Trigonal AgGaPH from first principles

This crystal was modelled from KGaPH (P3m1; itself a constructed crystal) by replacing K by Ag.

Structure relaxed by r2SCAN in our DFT code. Relaxed separately: the hybrid HSE06 (our DFT code) and PBEsol (our DFT code).

Computing times, on virtual CPUs of a shared AMD EPYC server
Method | k-points | One run
r2SCAN (our DFT code) | 8×8×5 | 18 s on 1 CPU
PBEsol (our DFT code) | 8×8×5 | 13 s on 1 CPU
rMS-RPBEl (VASP) | 8×8×5 | not given
HSE06 (our DFT code) | 4×4×3 | 23 s on 1 CPU
SOGGA11-X (VASP) | 4×4×3 | not given
RPA@r2SCAN (VASP) | n/a | not given
One run is the wall time to compute the 4-atom cell from scratch, at fixed geometry with those k-points, plus any analysis of its bands, orbitals and charges, which differs between methods. Semilocal runs correct the energies, forces and stresses of HSE06 (our DFT code) and SOGGA11-X (VASP) for a coarse k-mesh, and a single run's time leaves them out. The RPA's time for a cell covers about twenty starts of its program, on the primitive cell and several k-meshes, which count as one run.

A machine-learned potential finds that this structure, once disturbed, distorts and gains at least 134 meV per atom. The formation energy's elemental references include orthorhombic P. The HSE06 k-mesh is coarse, which can put its gap about 0.05 eV off.

Band gap (eV): r2SCAN gives 0.39, HSE06 gives 0.99, PBEsol gives 0.00
Formation energy (eV/atom): r2SCAN gives 0.078, HSE06 gives 0.065, PBEsol gives 0.132
Volume per atom (Å³): r2SCAN gives 16.05, HSE06 gives 16.47, PBEsol gives 15.20
Harmonic-mean electron mass (m_e): r2SCAN gives 0.313, HSE06 gives 0.320
Harmonic-mean hole mass (m_e): r2SCAN gives 0.30, HSE06 gives 0.30
Long-wavelength refractive index: r2SCAN gives 3.37

In r2SCAN the valence edge is mainly P p; the conduction edge is mainly Ag s and Ga p. SOGGA11-X typically makes a semiconductor's gap 1.6 eV too wide. The hybrid SOGGA11-X in the program VASP disagrees on the band gap, giving 2.85 eV. The cohesive energies that follow leave out zero-point motion and spin-orbit coupling. Auxiliary-field quantum Monte Carlo (AFQMC, in our DFT code with VASP) gives a cohesive energy of 2.82 ± 0.06 eV/atom at the r2SCAN geometry, while PBEsol gives 2.95, r2SCAN gives 2.78, Hartree-Fock gives 1.42 and the RPA on Hartree-Fock's orbitals gives 2.46.

At 0 K, r2SCAN finds it unstable, with imaginary vibration at the zone centre (down to 56i cm⁻¹). In r2SCAN it is unstable against its elements. The RPA's numerical error is about 5 meV per atom in a crystal with a clear gap and 15 in one without, or at times three times that, so it doesn't resolve smaller differences. In RPA@r2SCAN (VASP), at the r2SCAN geometry, this crystal's formation energy from the elements is 0.111 eV/atom.

Trigonal, P3m1 (No. 156), with a = 3.713 Å, c = 5.376 Å
H 1b (1/3, 2/3, 0.170)
P 1c (2/3, 1/3, 0.654)
Ag 1a (0, 0, 0.989)
Ga 1b (1/3, 2/3, 0.480)

Ga has 1 H at 1.66 and 3 P at 2.34 Å; Ag has 3 H at 2.36 and 3 P at 2.80 Å.